Relaxed structures from a DFT study of the (32-52) twin boundary in hcp Zr

They can include metastable forms and reference structures, such as a clean host or a free molecule. Learned potentials proposed many of the starting structures, and made any amorphous part.

One form of the boundary (Zr88), relaxed in r2SCAN:
88
Lattice="6.0905 0 0 0.8255 12.3389 0 0 0 27.4901" pbc="T T T"
Zr 0.866 1 0.076
Zr 5.579 3.817 0.572
Zr 5.286 8.38 0.578
Zr 3.848 11.262 0.946
Zr 2.584 3.398 1.426
Zr 1.144 6.121 1.576
Zr 0.816 10.834 1.731
Zr 4.718 1.328 2.372
Zr 2.919 8.708 2.546
Zr 4.155 5.776 2.882
Zr 1.693 0.9 3.178
Zr 6.256 7.922 3.647
Zr 0.432 3.765 3.695
Zr 4.751 10.982 3.902
Zr 3.612 3.245 4.798
Zr 1.853 10.66 4.813
Zr 3.772 8.244 5.21
Zr 1.996 5.751 5.426
Zr 5.553 0.77 5.497
Zr 2.508 0.77 6.199
Zr 5.042 5.751 6.27
Zr 0.727 8.244 6.486
Zr 0.567 3.245 6.898
Zr 4.898 10.66 6.884
Zr 1.705 10.982 7.794
Zr 3.478 3.765 8.001
Zr 3.211 7.922 8.049
Zr 4.739 0.9 8.518
Zr 1.11 5.776 8.815
Zr 5.964 8.708 9.151
Zr 1.673 1.328 9.324
Zr 3.861 10.834 9.966
Zr 4.19 6.121 10.12
Zr 5.63 3.398 10.27
Zr 0.803 11.262 10.75
Zr 2.534 3.817 11.125
Zr 2.24 8.38 11.118
Zr 3.911 1 11.62
Zr 0.454 5.958 12.132
Zr 5.225 8.805 12.109
Zr 0.865 1.446 12.444
Zr 3.006 10.893 12.997
Zr 4.736 3.534 13.332
Zr 3.416 6.381 13.31
Zr 6.05 11.339 13.821
Zr 1.63 3.959 14.323
Zr 1.337 8.522 14.317
Zr 3.068 1.077 14.691
Zr 4.332 8.941 15.171
Zr 5.772 6.218 15.321
Zr 6.1 1.505 15.476
Zr 2.198 11.011 16.117
Zr 3.997 3.631 16.291
Zr 2.761 6.563 16.627
Zr 5.223 11.439 16.923
Zr 0.66 4.417 17.392
Zr 6.484 8.574 17.44
Zr 2.165 1.357 17.647
Zr 3.304 9.094 18.543
Zr 5.063 1.679 18.558
Zr 3.144 4.095 18.955
Zr 4.92 6.588 19.171
Zr 1.363 11.568 19.242
Zr 4.408 11.568 19.945
Zr 1.874 6.588 20.015
Zr 6.189 4.095 20.231
Zr 2.018 1.679 20.629
Zr 6.349 9.094 20.644
Zr 5.211 1.357 21.539
Zr 3.438 8.574 21.746
Zr 3.705 4.417 21.794
Zr 2.178 11.439 22.263
Zr 5.806 6.563 22.56
Zr 0.952 3.631 22.896
Zr 5.243 11.011 23.07
Zr 3.055 1.505 23.711
Zr 2.726 6.218 23.865
Zr 1.286 8.941 24.015
Zr 6.114 1.077 24.495
Zr 4.676 3.959 24.863
Zr 4.382 8.522 24.87
Zr 3.005 11.339 25.365
Zr 1.691 3.534 25.854
Zr 6.462 6.381 25.877
Zr 6.051 10.893 26.189
Zr 3.91 1.446 26.742
Zr 3.5 5.958 27.055
Zr 2.18 8.805 27.077

One form of the boundary (Zr92), relaxed in r2SCAN:
92
Lattice="6.0905 0 0 0.8255 12.3389 0 0 0 28.3518" pbc="T T T"
Zr 3.737 5.87 0.025
Zr 0.875 0.889 0.153
Zr 5.189 8.444 0.193
Zr 5.561 3.455 0.857
Zr 0.9 6.077 0.931
Zr 3.8 11.017 0.931
Zr 2.579 3.209 1.651
Zr 0.815 10.591 1.744
Zr 2.861 8.321 2.44
Zr 4.657 0.863 2.469
Zr 4.562 5.434 2.933
Zr 1.65 0.451 3.249
Zr 5.945 8.052 3.35
Zr 1.699 5.772 3.861
Zr 0.376 3.04 3.985
Zr 4.587 10.65 4.076
Zr 3.453 2.759 4.682
Zr 1.696 10.22 4.962
Zr 3.618 7.745 5.554
Zr 5.321 5.053 5.712
Zr 5.382 0.377 5.762
Zr 2.337 0.377 6.39
Zr 2.276 5.053 6.44
Zr 0.572 7.745 6.598
Zr 4.741 10.22 7.19
Zr 0.408 2.759 7.471
Zr 1.542 10.65 8.076
Zr 3.421 3.04 8.167
Zr 4.745 5.772 8.291
Zr 2.9 8.052 8.803
Zr 4.695 0.451 8.903
Zr 1.517 5.434 9.219
Zr 1.612 0.863 9.683
Zr 5.906 8.321 9.712
Zr 3.86 10.591 10.408
Zr 5.624 3.209 10.501
Zr 3.946 6.077 11.221
Zr 0.755 11.017 11.221
Zr 2.516 3.455 11.295
Zr 3.92 0.889 11.999
Zr 2.143 8.444 11.959
Zr 0.692 5.87 12.127
Zr 0.809 1.301 12.8
Zr 5.117 8.705 12.788
Zr 4.844 3.634 13.54
Zr 3.061 11.038 13.528
Zr 3.179 6.469 14.201
Zr 6.041 11.45 14.329
Zr 1.727 3.895 14.369
Zr 1.355 8.884 15.032
Zr 3.116 1.322 15.107
Zr 6.016 6.262 15.106
Zr 4.337 9.13 15.827
Zr 6.101 1.748 15.92
Zr 4.055 4.018 16.616
Zr 2.259 11.476 16.645
Zr 2.354 6.905 17.109
Zr 5.266 11.888 17.425
Zr 0.971 4.287 17.525
Zr 5.217 6.567 18.037
Zr 6.54 9.299 18.161
Zr 2.329 1.688 18.252
Zr 3.463 9.58 18.857
Zr 5.22 2.118 19.138
Zr 3.298 4.594 19.73
Zr 1.595 7.286 19.888
Zr 1.534 11.962 19.938
Zr 4.64 7.286 20.616
Zr 4.579 11.962 20.566
Zr 6.344 4.594 20.774
Zr 2.175 2.118 21.366
Zr 6.508 9.58 21.646
Zr 5.374 1.688 22.252
Zr 3.495 9.299 22.342
Zr 2.171 6.567 22.467
Zr 4.016 4.287 22.978
Zr 2.221 11.888 23.079
Zr 5.399 6.905 23.394
Zr 1.01 4.018 23.888
Zr 5.305 11.476 23.859
Zr 3.056 1.748 24.584
Zr 1.292 9.13 24.677
Zr 6.161 1.322 25.397
Zr 2.97 6.262 25.397
Zr 4.4 8.884 25.471
Zr 4.773 3.895 26.135
Zr 2.996 11.45 26.175
Zr 6.224 6.469 26.303
Zr 1.799 3.634 26.963
Zr 6.107 11.038 26.976
Zr 3.855 1.301 27.703
Zr 2.072 8.705 27.716

One form of the boundary (Zr88), relaxed in r2SCAN:
88
Lattice="6.0905 0 0 0.8255 12.3389 0 0 0 27.5903" pbc="T T T"
Zr 0.451 1.036 0.108
Zr 5.138 3.926 0.521
Zr 4.823 8.413 0.551
Zr 3.419 11.303 0.963
Zr 2.145 3.47 1.431
Zr 0.788 6.28 1.605
Zr 6.462 10.833 1.816
Zr 4.333 1.369 2.359
Zr 2.615 8.824 2.643
Zr 3.847 5.922 2.704
Zr 1.301 0.948 3.183
Zr 6.012 3.784 3.636
Zr 5.829 8.217 3.799
Zr 4.244 11.18 4.05
Zr 2.973 3.292 4.561
Zr 1.176 10.783 4.841
Zr 1.698 5.957 5.054
Zr 5.221 1.301 5.449
Zr 3.314 8.625 5.463
Zr 4.731 5.69 5.87
Zr 2.289 0.852 6.404
Zr 6.559 7.876 6.844
Zr 5.103 10.635 7.044
Zr 0.675 3.435 7.087
Zr 3.72 3.435 7.779
Zr 2.057 10.635 7.823
Zr 3.514 7.876 8.022
Zr 5.334 0.852 8.463
Zr 1.686 5.69 8.997
Zr 2.176 1.301 9.417
Zr 6.359 8.625 9.403
Zr 4.744 5.957 9.813
Zr 4.221 10.783 10.025
Zr 6.018 3.292 10.305
Zr 1.199 11.18 10.817
Zr 2.784 8.217 11.068
Zr 2.966 3.784 11.23
Zr 4.347 0.948 11.684
Zr 0.802 5.922 12.162
Zr 5.66 8.824 12.223
Zr 1.287 1.369 12.507
Zr 3.417 10.833 13.051
Zr 3.833 6.28 13.262
Zr 5.19 3.47 13.435
Zr 6.465 11.303 13.904
Zr 2.093 3.926 14.346
Zr 1.778 8.413 14.316
Zr 3.497 1.036 14.758
Zr 4.771 8.869 15.227
Zr 6.128 6.059 15.4
Zr 0.454 1.506 15.611
Zr 2.583 10.97 16.154
Zr 4.301 3.515 16.438
Zr 3.069 6.417 16.499
Zr 5.615 11.391 16.978
Zr 0.905 8.555 17.431
Zr 1.087 4.122 17.594
Zr 2.672 1.159 17.845
Zr 3.943 9.047 18.357
Zr 5.74 1.556 18.636
Zr 5.218 6.382 18.849
Zr 1.695 11.038 19.245
Zr 3.602 3.714 19.258
Zr 2.185 6.649 19.665
Zr 4.627 11.487 20.199
Zr 0.357 4.463 20.64
Zr 1.813 1.704 20.839
Zr 6.241 8.904 20.883
Zr 4.859 1.704 21.618
Zr 3.196 8.904 21.574
Zr 3.402 4.463 21.817
Zr 1.582 11.487 22.258
Zr 5.23 6.649 22.792
Zr 0.557 3.714 23.199
Zr 4.74 11.038 23.212
Zr 2.172 6.382 23.608
Zr 2.695 1.556 23.82
Zr 0.898 9.047 24.1
Zr 5.717 1.159 24.612
Zr 4.132 4.122 24.863
Zr 3.95 8.555 25.025
Zr 2.569 11.391 25.479
Zr 1.256 3.515 26.018
Zr 6.114 6.417 25.957
Zr 5.629 10.97 26.302
Zr 3.499 1.506 26.846
Zr 3.083 6.059 27.057
Zr 1.726 8.869 27.23

One form of the boundary (Zr174), relaxed in r2SCAN:
174
Lattice="12.181 0 0 -5.265 12.3389 0 0 0 27.3091" pbc="T T T"
Zr 0.527 0.894 0.082
Zr 6.604 0.864 0.102
Zr 5.224 3.775 0.434
Zr -0.876 3.811 0.466
Zr -1.239 8.264 0.533
Zr 4.856 8.275 0.566
Zr 3.498 11.137 1.037
Zr -2.559 11.159 1.009
Zr 2.209 3.363 1.341
Zr 8.308 3.374 1.363
Zr 0.892 6.183 1.6
Zr 6.909 6.218 1.675
Zr 6.503 10.679 1.762
Zr 0.531 10.721 1.923
Zr 4.377 1.301 2.312
Zr 10.527 1.281 2.337
Zr 3.962 5.704 2.58
Zr -2.229 5.831 2.588
Zr -3.543 8.679 2.639
Zr 2.654 8.498 2.848
Zr 1.378 0.894 3.147
Zr 7.431 0.857 3.099
Zr 6.136 3.649 3.636
Zr 0.04 3.763 3.586
Zr -0.412 8.185 3.624
Zr -1.698 11.138 4.021
Zr 4.31 11.245 4.025
Zr 5.536 8.293 4.056
Zr 3.112 3.277 4.513
Zr 9.202 3.282 4.455
Zr 7.304 10.776 4.714
Zr 7.792 5.943 4.924
Zr 1.767 6.118 4.865
Zr 1.558 10.272 4.997
Zr 5.434 0.966 5.415
Zr -2.8 8.682 5.442
Zr 11.478 1.287 5.463
Zr 4.755 5.731 5.698
Zr -1.334 5.753 5.727
Zr 2.48 0.905 6.306
Zr 8.59 0.984 6.328
Zr 0.318 7.949 6.663
Zr 6.647 7.884 6.78
Zr 5.116 10.67 6.812
Zr 0.771 3.604 6.877
Zr 6.768 3.556 6.894
Zr -0.97 10.748 6.905
Zr 3.413 8.23 7.298
Zr 3.707 3.601 7.716
Zr 9.783 3.576 7.684
Zr -4.049 10.771 7.692
Zr 1.994 11.055 7.721
Zr -2.57 7.979 7.965
Zr 11.204 0.891 8.421
Zr 5.124 0.986 8.469
Zr 1.771 5.936 8.642
Zr 7.764 5.783 8.93
Zr 0.309 8.838 9.188
Zr 6.249 8.791 9.199
Zr 2.047 1.436 9.259
Zr 8.127 1.476 9.314
Zr 4.714 6.188 9.478
Zr -1.283 6.114 9.689
Zr 4.163 10.91 9.832
Zr -1.911 10.971 9.906
Zr -0.109 3.42 10.136
Zr 5.967 3.505 10.228
Zr 1.163 11.341 10.709
Zr 7.237 11.312 10.676
Zr 2.732 8.305 10.787
Zr -3.372 8.371 10.947
Zr 2.92 4.007 11.019
Zr 9.04 3.932 11.102
Zr 4.266 1.14 11.566
Zr 10.368 1.069 11.556
Zr 6.833 6.057 12.019
Zr -0.486 8.975 12.002
Zr 5.576 8.954 12.005
Zr 0.78 6.079 12.063
Zr 1.258 1.532 12.348
Zr 7.305 1.539 12.413
Zr -2.735 10.984 12.92
Zr 3.354 10.971 12.882
Zr 3.783 6.417 13.017
Zr -2.275 6.42 13.101
Zr -0.95 3.603 13.271
Zr 5.112 3.612 13.379
Zr 6.389 11.445 13.737
Zr 0.312 11.475 13.757
Zr 7.792 8.528 14.121
Zr 1.693 8.564 14.088
Zr 2.06 4.064 14.22
Zr 8.155 4.075 14.187
Zr 3.418 1.202 14.692
Zr 9.475 1.18 14.663
Zr -1.392 8.964 15.018
Zr 4.707 8.976 14.996
Zr 0.007 6.121 15.33
Zr 6.024 6.156 15.254
Zr 0.413 1.66 15.417
Zr 6.385 1.618 15.578
Zr 2.539 11.038 15.966
Zr -3.611 11.058 15.992
Zr 9.146 6.508 16.243
Zr 2.954 6.634 16.234
Zr 10.459 3.66 16.294
Zr 4.262 3.841 16.502
Zr 5.538 11.445 16.801
Zr -0.515 11.482 16.754
Zr 6.876 8.576 17.24
Zr 7.328 4.154 17.279
Zr 0.78 8.69 17.291
Zr 2.606 1.094 17.679
Zr 8.614 1.201 17.676
Zr 1.38 4.046 17.71
Zr -2.286 9.057 18.11
Zr 3.804 9.062 18.168
Zr -0.388 1.563 18.369
Zr 5.149 6.221 18.519
Zr -0.876 6.395 18.579
Zr 5.358 2.067 18.651
Zr 9.716 3.657 19.097
Zr -4.562 11.052 19.118
Zr 1.482 11.373 19.069
Zr 2.161 6.608 19.352
Zr 8.25 6.586 19.381
Zr -1.674 11.355 19.983
Zr 4.436 11.434 19.961
Zr 6.598 4.39 20.318
Zr 0.269 4.455 20.435
Zr 1.8 1.669 20.467
Zr 6.145 8.735 20.532
Zr 0.148 8.783 20.549
Zr 7.886 1.591 20.56
Zr 3.503 4.109 20.953
Zr 10.965 1.568 21.347
Zr -2.867 8.763 21.338
Zr 4.922 1.284 21.376
Zr 3.209 8.738 21.37
Zr 9.486 4.36 21.62
Zr -4.288 11.448 22.075
Zr 1.792 11.353 22.124
Zr 5.145 6.403 22.296
Zr -0.848 6.556 22.584
Zr 6.607 3.501 22.843
Zr 0.667 3.548 22.853
Zr 4.869 10.903 22.914
Zr -1.211 10.863 22.969
Zr 2.202 6.151 23.133
Zr 8.199 6.225 23.343
Zr 2.753 1.429 23.487
Zr 8.827 1.368 23.56
Zr 7.025 8.918 23.791
Zr 0.949 8.834 23.882
Zr -0.321 1.027 24.33
Zr 5.753 0.998 24.364
Zr 4.184 4.034 24.442
Zr 10.288 3.968 24.602
Zr 3.996 8.332 24.674
Zr -2.124 8.407 24.756
Zr 2.65 11.199 25.221
Zr -3.452 11.27 25.21
Zr 1.34 3.385 25.659
Zr 7.402 3.364 25.656
Zr 0.083 6.282 25.674
Zr 6.137 6.26 25.717
Zr 5.658 10.807 26.002
Zr -0.389 10.8 26.068
Zr 3.562 1.368 26.536
Zr 9.651 1.355 26.575
Zr 3.133 5.922 26.671
Zr 9.191 5.919 26.756
Zr 7.866 8.736 26.926
Zr 1.804 8.727 27.034

One form of the boundary (Zr92), relaxed in r2SCAN:
92
Lattice="6.0905 0 0 0.8255 12.3389 0 0 0 28.3504" pbc="T T T"
Zr 5.494 2.15 0.003
Zr 2.025 7.031 0.032
Zr 1.931 11.603 0.497
Zr 5.108 6.619 0.812
Zr 2.487 1.882 0.912
Zr 5.158 11.939 1.422
Zr 3.835 9.208 1.549
Zr 1.13 4.48 1.638
Zr 0.822 8.927 2.245
Zr 4.329 4.05 2.524
Zr 0.16 1.574 3.116
Zr 2.75 6.545 3.324
Zr 2.691 11.221 3.275
Zr 5.795 6.545 3.953
Zr 5.736 11.221 4.001
Zr 3.205 1.574 4.161
Zr 1.284 4.05 4.753
Zr 3.867 8.927 5.032
Zr 4.175 4.48 5.638
Zr 0.79 9.208 5.728
Zr 2.113 11.939 5.855
Zr 5.533 1.882 6.365
Zr 2.063 6.619 6.465
Zr 4.976 11.603 6.78
Zr 5.07 7.031 7.245
Zr 2.448 2.15 7.274
Zr 0.403 4.42 7.971
Zr 2.992 9.378 8.062
Zr 3.388 4.847 8.784
Zr 1.313 12.246 8.785
Zr 5.974 9.623 8.857
Zr 4.776 2.274 9.522
Zr 1.288 7.058 9.561
Zr 4.15 12.039 9.688
Zr 1.659 2.535 10.35
Zr 4.267 7.47 10.362
Zr 5.694 4.868 11.09
Zr 2.212 9.804 11.102
Zr 5.811 0.299 11.765
Zr 2.583 5.281 11.891
Zr 5.185 10.065 11.93
Zr 3.987 2.716 12.595
Zr 2.558 0.093 12.667
Zr 6.574 7.492 12.668
Zr 0.879 2.961 13.39
Zr 3.468 7.919 13.481
Zr 4.892 5.308 14.207
Zr 1.422 10.188 14.178
Zr 4.985 0.736 14.673
Zr 1.808 5.72 14.987
Zr 4.429 10.457 15.087
Zr 1.758 0.399 15.597
Zr 3.081 3.131 15.724
Zr 5.786 7.859 15.814
Zr 6.094 3.412 16.42
Zr 2.587 8.289 16.7
Zr 6.756 10.765 17.291
Zr 4.225 1.118 17.451
Zr 4.166 5.794 17.499
Zr 1.121 5.794 18.128
Zr 1.18 1.118 18.177
Zr 3.711 10.765 18.336
Zr 5.632 8.289 18.928
Zr 3.049 3.412 19.207
Zr 2.741 7.859 19.814
Zr 6.126 3.131 19.903
Zr 4.803 0.399 20.03
Zr 1.383 10.457 20.54
Zr 4.853 5.72 20.64
Zr 1.94 0.736 20.955
Zr 1.846 5.308 21.421
Zr 4.468 10.188 21.45
Zr 6.513 7.919 22.146
Zr 3.924 2.961 22.238
Zr 5.603 0.093 22.96
Zr 0.942 2.716 23.032
Zr 3.528 7.492 22.959
Zr 5.628 5.281 23.736
Zr 2.14 10.065 23.698
Zr 2.766 0.299 23.863
Zr 2.649 4.868 24.538
Zr 5.257 9.804 24.525
Zr 4.704 2.535 25.277
Zr 1.222 7.47 25.265
Zr 1.105 12.039 25.94
Zr 1.731 2.274 26.105
Zr 4.333 7.058 26.067
Zr 0.342 4.847 26.843
Zr 2.929 9.623 26.771
Zr 4.358 12.246 26.842
Zr 6.037 9.378 27.565
Zr 3.448 4.42 27.657

The cleaved cell (Zr88, net moment 0.7 μB), relaxed in r2SCAN:
88
Lattice="6.0905 0 0 0.8255 12.3389 0 0 0 40.5903" pbc="T T F"
Zr 6.039 8.675 6.843
Zr 5.079 11.644 7.185
Zr 3.493 3.617 7.415
Zr 2.48 6.747 7.688
Zr 1.896 11.007 7.849
Zr 5.887 1.624 8.264
Zr 5.421 6.181 8.422
Zr 4.017 8.989 8.972
Zr 2.847 1.261 9.084
Zr 1.437 4.109 9.502
Zr 0.971 8.601 9.687
Zr 5.818 11.523 10.109
Zr 4.481 3.644 10.286
Zr 3.191 6.533 10.7
Zr 2.731 11.056 10.93
Zr 0.603 1.604 11.35
Zr 6.214 6.113 11.568
Zr 4.918 8.999 12.023
Zr 3.637 1.158 12.213
Zr 2.327 4.053 12.596
Zr 1.873 8.554 12.802
Zr 6.657 11.445 13.231
Zr 5.373 3.615 13.434
Zr 4.047 6.486 13.863
Zr 3.594 11.012 14.071
Zr 1.455 1.557 14.496
Zr 0.997 6.058 14.69
Zr 5.794 8.949 15.121
Zr 4.5 1.11 15.323
Zr 3.188 3.992 15.736
Zr 2.743 8.508 15.946
Zr 1.427 11.385 16.374
Zr 6.232 3.566 16.58
Zr 4.922 6.44 16.998
Zr 4.472 10.955 17.206
Zr 2.33 1.495 17.616
Zr 1.879 6.01 17.82
Zr 6.654 8.882 18.245
Zr 5.378 1.066 18.449
Zr 4.052 3.938 18.869
Zr 3.608 8.456 19.079
Zr 2.292 11.33 19.495
Zr 1.01 3.51 19.699
Zr 5.791 6.383 20.117
Zr 5.34 10.902 20.328
Zr 3.196 1.437 20.737
Zr 2.746 5.957 20.953
Zr 1.431 8.827 21.374
Zr 0.152 1.007 21.575
Zr 4.928 3.885 21.997
Zr 4.479 8.399 22.204
Zr 3.161 11.274 22.621
Zr 1.882 3.454 22.819
Zr 0.565 6.326 23.251
Zr 6.207 10.842 23.458
Zr 4.065 1.379 23.864
Zr 3.605 5.901 24.081
Zr 2.312 8.773 24.5
Zr 1.013 0.952 24.699
Zr 5.8 3.839 25.117
Zr 5.355 8.344 25.343
Zr 4.035 11.22 25.752
Zr 2.748 3.391 25.942
Zr 1.444 6.28 26.404
Zr 0.983 10.775 26.588
Zr 4.943 1.324 26.996
Zr 4.48 5.855 27.207
Zr 3.172 8.726 27.632
Zr 1.888 0.896 27.831
Zr 0.569 3.778 28.227
Zr 6.21 8.297 28.514
Zr 4.911 11.167 28.878
Zr 3.606 3.367 29.03
Zr 2.325 6.259 29.556
Zr 1.851 10.732 29.706
Zr 5.769 1.313 30.117
Zr 5.369 5.798 30.347
Zr 3.988 8.654 30.773
Zr 2.719 0.788 30.908
Zr 1.475 3.624 31.312
Zr 0.932 8.217 31.616
Zr 5.856 11.179 31.943
Zr 4.517 3.406 32.157
Zr 3.181 6.318 32.509
Zr 2.882 10.765 32.807
Zr 0.597 1.364 33.098
Zr 6.303 5.496 33.222
Zr 3.647 0.759 33.748

The cleaved cell (Zr88, net moment 0.3 μB), relaxed in r2SCAN under constraints:
88
Lattice="6.0905 0 0 0.8255 12.3389 0 0 0 40.5903" pbc="T T F"
Zr 6.641 8.709 6.915
Zr 1.534 5.774 7.126
Zr 2.3 1.426 7.373
Zr 4.148 10.638 7.729
Zr 4.709 6.385 7.905
Zr 6.014 3.424 8.188
Zr 1.206 11.187 8.461
Zr 2.94 3.807 9.031
Zr 2.616 8.406 9.01
Zr 4.366 0.935 9.454
Zr 5.645 8.79 9.801
Zr 0.818 5.905 10.038
Zr 1.321 1.407 10.24
Zr 3.457 10.858 10.757
Zr 3.881 6.359 11.034
Zr 5.177 3.463 11.226
Zr 6.524 11.292 11.606
Zr 2.093 3.926 12.113
Zr 1.778 8.413 12.083
Zr 3.497 1.036 12.525
Zr 4.771 8.869 12.994
Zr 6.128 6.059 13.167
Zr 0.454 1.506 13.378
Zr 2.583 10.97 13.922
Zr 4.301 3.515 14.205
Zr 3.069 6.417 14.266
Zr 5.615 11.391 14.745
Zr 0.905 8.555 15.198
Zr 1.087 4.122 15.361
Zr 2.672 1.159 15.612
Zr 3.943 9.047 16.124
Zr 5.74 1.556 16.404
Zr 5.218 6.382 16.616
Zr 3.602 3.714 17.025
Zr 1.695 11.038 17.012
Zr 2.185 6.649 17.432
Zr 4.627 11.487 17.966
Zr 0.357 4.463 18.407
Zr 1.813 1.704 18.606
Zr 6.241 8.904 18.65
Zr 3.196 8.904 19.341
Zr 4.859 1.704 19.385
Zr 3.402 4.463 19.584
Zr 1.582 11.487 20.025
Zr 5.23 6.649 20.559
Zr 0.557 3.714 20.966
Zr 4.74 11.038 20.979
Zr 2.172 6.382 21.375
Zr 2.695 1.556 21.587
Zr 0.898 9.047 21.867
Zr 5.717 1.159 22.379
Zr 4.132 4.122 22.63
Zr 3.95 8.555 22.792
Zr 2.569 11.391 23.246
Zr 6.114 6.417 23.724
Zr 1.256 3.515 23.785
Zr 5.629 10.97 24.069
Zr 3.499 1.506 24.613
Zr 3.083 6.059 24.824
Zr 1.726 8.869 24.997
Zr 0.451 1.036 25.466
Zr 5.138 3.926 25.878
Zr 4.823 8.413 25.908
Zr 3.464 11.28 26.396
Zr 2.143 3.489 26.733
Zr 0.798 6.356 26.979
Zr 6.494 10.838 27.224
Zr 4.333 1.399 27.725
Zr 3.858 5.923 27.944
Zr 2.578 8.786 28.182
Zr 1.297 0.946 28.516
Zr 6.073 3.86 28.948
Zr 5.612 8.358 29.119
Zr 4.318 11.226 29.544
Zr 3.021 3.412 29.85
Zr 1.702 6.311 30.18
Zr 1.228 10.754 30.352
Zr 5.237 1.343 30.827
Zr 4.764 5.844 31.019
Zr 3.35 8.678 31.363
Zr 2.193 0.938 31.55
Zr 0.781 3.757 32.088
Zr 6.4 8.33 32.225
Zr 5.148 11.264 32.627
Zr 3.725 3.193 32.85
Zr 2.688 6.341 33.063
Zr 1.959 10.623 33.295
Zr 0.161 1.266 33.675

The cleaved cell (Zr88, net moment 3.4 μB), relaxed in r2SCAN under constraints:
88
Lattice="6.0905 0 0 0.8255 12.3389 0 0 0 40.5903" pbc="T T F"
Zr 5.253 10.521 6.722
Zr 2.176 11.149 7.406
Zr 3.604 8.343 7.685
Zr 4.032 3.941 7.993
Zr 5.042 0.833 8.275
Zr 6.588 8.654 8.616
Zr 1.603 5.698 8.788
Zr 2.119 1.322 9.021
Zr 4.325 10.788 9.58
Zr 4.643 6.234 9.741
Zr 6.088 3.411 10.095
Zr 1.271 11.282 10.321
Zr 2.595 8.372 10.81
Zr 3.03 3.85 10.876
Zr 4.308 0.946 11.297
Zr 5.643 8.789 11.699
Zr 0.85 5.94 11.863
Zr 1.286 1.38 12.153
Zr 3.456 10.841 12.668
Zr 3.876 6.355 12.929
Zr 5.189 3.479 13.117
Zr 6.512 11.284 13.458
Zr 2.093 3.926 13.982
Zr 1.778 8.413 13.952
Zr 3.497 1.036 14.394
Zr 4.771 8.869 14.863
Zr 6.128 6.059 15.036
Zr 0.454 1.506 15.247
Zr 2.583 10.97 15.791
Zr 4.301 3.515 16.075
Zr 3.069 6.417 16.135
Zr 5.615 11.391 16.614
Zr 0.905 8.555 17.068
Zr 1.087 4.122 17.23
Zr 2.672 1.159 17.481
Zr 3.943 9.047 17.993
Zr 5.74 1.556 18.273
Zr 5.218 6.382 18.485
Zr 3.602 3.714 18.894
Zr 1.695 11.038 18.881
Zr 2.185 6.649 19.301
Zr 4.627 11.487 19.835
Zr 0.357 4.463 20.276
Zr 1.813 1.704 20.475
Zr 6.241 8.904 20.519
Zr 3.196 8.904 21.21
Zr 4.859 1.704 21.254
Zr 3.402 4.463 21.453
Zr 1.582 11.487 21.894
Zr 5.23 6.649 22.428
Zr 0.557 3.714 22.835
Zr 4.74 11.038 22.848
Zr 2.172 6.382 23.244
Zr 2.695 1.556 23.456
Zr 0.898 9.047 23.736
Zr 5.717 1.159 24.248
Zr 4.132 4.122 24.499
Zr 3.95 8.555 24.662
Zr 2.569 11.391 25.115
Zr 6.114 6.417 25.594
Zr 1.256 3.515 25.655
Zr 5.629 10.97 25.938
Zr 3.499 1.506 26.482
Zr 3.083 6.059 26.693
Zr 1.726 8.869 26.866
Zr 0.451 1.036 27.335
Zr 5.138 3.926 27.747
Zr 4.823 8.413 27.777
Zr 3.467 11.291 28.255
Zr 2.152 3.476 28.611
Zr 0.821 6.367 28.801
Zr 6.494 10.842 29.077
Zr 4.364 1.392 29.61
Zr 3.889 5.938 29.794
Zr 2.576 8.83 30.073
Zr 1.287 0.923 30.416
Zr 6.109 3.848 30.83
Zr 5.599 8.327 30.993
Zr 4.265 11.193 31.396
Zr 3.074 3.403 31.632
Zr 1.677 6.231 31.925
Zr 1.21 10.85 32.207
Zr 5.228 1.469 32.688
Zr 4.744 5.883 32.87
Zr 3.383 8.844 33.084
Zr 2.04 0.783 33.353
Zr 1.041 3.941 33.703
Zr 6.497 8.107 33.869
